Relaxed crystal structures

BaTeO4 (P21/c), relaxed in r2SCAN:
{"group": "P2_1/c", "cell": {"a": 5.957, "b": 5.045, "c": 14.485, "beta": 110.81}, "sites": [["Ba", "4e", 0.1523, 0.1885, 0.1619], ["Te", "4e", 0.4163, 0.2492, 0.4329], ["O", "4e", 0.1089, 0.1438, 0.3529], ["O", "4e", 0.286, 0.5687, 0.4744], ["O", "4e", 0.3912, 0.0746, 0.5537], ["O", "4e", 0.4911, 0.1303, 0.827]]}

Sr2MgTeO6 (C2/m), relaxed in r2SCANh:
{"group": "C2/m", "cell": {"a": 9.666, "b": 5.581, "c": 5.612, "beta": 125.42}, "sites": [["Sr", "4i", 0.2499, 0, 0.7482], ["Mg", "2a", 0, 0, 0], ["Te", "2d", 0, 0.5, 0.5], ["O", "4i", 0.2598, 0, 0.2152], ["O", "8j", 0.0231, 0.2589, 0.2837]]}
